Relaxed structures: Im-3m Nb(110) on P-3m1 SrZn2As2(10-11)

13 cells of Nb(110) on 3 of SrZn2As2(10-11), with [1-12] along [2-1-1-3]; the film is strained by +4.2% and −1.7% in the plane and −1.9% along its normal. The learned potential PET-MAD placed the film on the substrate, for up to three pairs of terminations. DFT then relaxed up to 6 Å on each side of the interface, with the rest of the substrate held and the rest of the film rigid, and the same atoms of each slab alone.

The interface (As42Nb65Sr21Zn42), relaxed in r2SCAN+rVV10:
170
Lattice="2.1011 8.1093 0 -12.6067 0 0 0 0 44.8" pbc="T T F"
Zn -8.408 2.88 6.621
Zn -4.205 2.88 6.621
Zn -0.003 2.88 6.621
As -10.51 4.111 6.775
As -6.308 4.111 6.775
As -2.105 4.111 6.775
Sr -8.413 6.382 6.958
Sr -4.211 6.382 6.958
Sr -0.009 6.382 6.958
As -8.413 0.538 7.157
As -4.211 0.538 7.157
As -0.008 0.538 7.157
Zn -10.511 1.651 8.079
Zn -6.309 1.651 8.079
Zn -2.107 1.651 8.079
Zn -10.504 4.517 9.294
Zn -6.302 4.517 9.294
Zn -2.1 4.517 9.294
As -8.407 5.735 10.032
As -4.205 5.735 10.032
As -0.003 5.735 10.032
Sr -10.511 8.035 10.264
Sr -6.309 8.035 10.264
Sr -2.107 8.035 10.264
As -10.509 2.232 10.499
As -6.307 2.232 10.499
As -2.104 2.232 10.499
Zn -8.405 3.435 11.214
Zn -4.202 3.435 11.214
Zn 0 3.435 11.214
Zn -8.405 6.194 12.543
Zn -4.202 6.194 12.543
Zn 0 6.194 12.543
As -10.506 7.382 13.304
As -6.303 7.382 13.304
As -2.101 7.382 13.304
Sr -10.506 1.577 13.505
Sr -6.303 1.577 13.505
Sr -2.101 1.577 13.505
As -8.405 3.88 13.705
As -4.202 3.88 13.705
As 0 3.88 13.705
Zn -10.506 5.069 14.466
Zn -6.303 5.069 14.466
Zn -2.101 5.069 14.466
Zn -10.506 7.827 15.796
Zn -6.303 7.827 15.796
Zn -2.101 7.827 15.796
As -10.506 0.906 16.556
As -6.303 0.906 16.556
As -2.101 0.906 16.556
Sr -8.405 3.21 16.757
Sr -4.202 3.21 16.757
Sr 0 3.21 16.757
As -10.506 5.514 16.957
As -6.303 5.514 16.957
As -2.101 5.514 16.957
Zn -8.405 6.702 17.718
Zn -4.202 6.702 17.718
Zn 0 6.702 17.718
Zn -10.506 1.351 19.048
Zn -6.303 1.351 19.048
Zn -2.101 1.351 19.048
As -8.405 2.539 19.809
As -4.202 2.539 19.809
As 0 2.539 19.809
Sr -10.506 4.843 20.009
Sr -6.303 4.843 20.009
Sr -2.101 4.843 20.009
As -8.405 7.147 20.209
As -4.202 7.147 20.209
As 0 7.147 20.209
Zn -8.405 0.226 20.97
Zn -4.202 0.226 20.97
Zn 0 0.226 20.97
Zn -8.405 2.984 22.3
Zn -4.202 2.984 22.3
Zn 0 2.984 22.3
As -10.505 4.239 22.909
As -6.285 4.211 23.178
As -2.12 4.151 23.172
Sr -4.206 6.484 23.24
Sr -0.006 6.441 23.279
Sr -8.395 6.467 23.335
As -4.231 0.685 23.434
As 0.021 0.656 23.397
As -8.495 0.753 23.445
Zn -2.06 1.791 24.15
Zn -6.356 1.916 24.182
Zn -10.709 2.029 24.496
Zn -10.597 4.503 25.326
Zn -2.145 4.574 25.724
Zn -6.194 4.801 25.717
Sr -7.997 0.046 26.27
Sr -10.46 7.779 26.306
Sr -2.019 8.072 26.329
Zn 0.539 2.988 26.575
As -0.035 5.57 26.638
As -1.842 2.136 26.715
As -6.547 2.588 26.818
Zn -8.986 3.832 27.032
As -7.965 6.19 26.978
Zn -4.11 3.08 27.131
As -4.075 5.744 27.064
As -10.29 1.43 27.498
Nb -1.002 3.816 28.913
Nb -6.578 4.818 28.898
Nb -2.654 1.252 29.119
Nb -8.158 2.3 29.142
Nb 0.496 6.396 29.147
Nb -5.407 1.746 29.159
Nb -10.929 3.223 29.25
Nb -9.37 5.534 29.189
Nb 0.096 0.725 29.327
Nb -2.192 6.837 29.256
Nb -4.847 7.34 29.308
Nb -7.657 7.824 29.278
Nb -3.698 4.319 29.407
Nb -0.49 2.191 31.423
Nb -5.988 3.377 31.382
Nb -8.737 3.992 31.436
Nb -1.572 5.278 31.43
Nb -7.118 6.437 31.448
Nb -4.828 0.258 31.479
Nb -7.601 0.871 31.472
Nb -10.349 1.52 31.51
Nb -3.238 2.752 31.494
Nb 1.127 4.682 31.479
Nb -4.341 5.861 31.498
Nb -9.895 7.149 31.476
Nb 0.005 7.803 31.484
Nb 0.079 0.587 33.724
Nb -2.668 1.21 33.724
Nb -5.416 1.834 33.724
Nb -8.164 2.458 33.724
Nb -10.911 3.082 33.724
Nb -1.052 3.706 33.724
Nb -3.8 4.329 33.724
Nb -6.547 4.953 33.724
Nb -9.295 5.577 33.724
Nb 0.564 6.201 33.724
Nb -2.183 6.825 33.724
Nb -4.931 7.448 33.724
Nb -7.679 8.072 33.724
Nb -4.848 0.273 36.032
Nb -7.596 0.897 36.032
Nb -10.343 1.521 36.032
Nb -0.484 2.145 36.032
Nb -3.232 2.768 36.032
Nb -5.98 3.392 36.032
Nb -8.727 4.016 36.032
Nb 1.132 4.64 36.032
Nb -1.616 5.263 36.032
Nb -4.363 5.887 36.032
Nb -7.111 6.511 36.032
Nb -9.859 7.135 36.032
Nb 0.001 7.759 36.032
Nb 0.085 0.581 38.219
Nb -2.663 1.205 38.219
Nb -5.41 1.829 38.219
Nb -8.158 2.453 38.219
Nb -10.905 3.076 38.219
Nb -1.046 3.7 38.219
Nb -3.794 4.324 38.219
Nb -6.542 4.948 38.219
Nb -9.289 5.572 38.219
Nb 0.57 6.195 38.219
Nb -2.178 6.819 38.219
Nb -4.925 7.443 38.219
Nb -7.673 8.067 38.219

The strained slab of Im-3m Nb(110) alone (Nb65), relaxed in r2SCAN+rVV10:
65
Lattice="2.1011 8.1093 0 -12.6067 0 0 0 0 22.4" pbc="T T F"
Nb -9.823 0.009 6.707
Nb 0.036 0.633 6.707
Nb -2.712 1.256 6.707
Nb -5.459 1.88 6.707
Nb -8.207 2.504 6.707
Nb -10.954 3.128 6.707
Nb -1.095 3.752 6.707
Nb -3.843 4.375 6.707
Nb -6.591 4.999 6.707
Nb -9.338 5.623 6.707
Nb 0.521 6.247 6.707
Nb -2.227 6.871 6.707
Nb -4.974 7.494 6.707
Nb -4.897 0.324 8.893
Nb -7.644 0.948 8.893
Nb -10.392 1.572 8.893
Nb -0.533 2.196 8.893
Nb -3.281 2.82 8.893
Nb -6.028 3.443 8.893
Nb -8.776 4.067 8.893
Nb 1.083 4.691 8.893
Nb -1.664 5.315 8.893
Nb -4.412 5.939 8.893
Nb -7.16 6.562 8.893
Nb -9.907 7.186 8.893
Nb -0.048 7.81 8.893
Nb -9.828 0.014 11.198
Nb 0.031 0.637 11.198
Nb -2.716 1.261 11.198
Nb -5.464 1.885 11.198
Nb -8.212 2.509 11.198
Nb -10.959 3.133 11.198
Nb -1.1 3.756 11.198
Nb -3.848 4.38 11.198
Nb -6.595 5.004 11.198
Nb -9.343 5.628 11.198
Nb 0.516 6.252 11.198
Nb -2.232 6.875 11.198
Nb -4.979 7.499 11.198
Nb -4.896 0.324 13.506
Nb -7.644 0.948 13.506
Nb -10.392 1.572 13.506
Nb -0.532 2.195 13.506
Nb -3.28 2.819 13.506
Nb -6.028 3.443 13.506
Nb -8.775 4.067 13.506
Nb 1.084 4.691 13.506
Nb -1.664 5.314 13.506
Nb -4.411 5.938 13.506
Nb -7.159 6.562 13.506
Nb -9.907 7.186 13.506
Nb -0.048 7.809 13.506
Nb -9.822 0.008 15.693
Nb 0.037 0.632 15.693
Nb -2.711 1.256 15.693
Nb -5.458 1.88 15.693
Nb -8.206 2.503 15.693
Nb -10.954 3.127 15.693
Nb -1.095 3.751 15.693
Nb -3.842 4.375 15.693
Nb -6.59 4.998 15.693
Nb -9.337 5.622 15.693
Nb 0.522 6.246 15.693
Nb -2.226 6.87 15.693
Nb -4.974 7.494 15.693
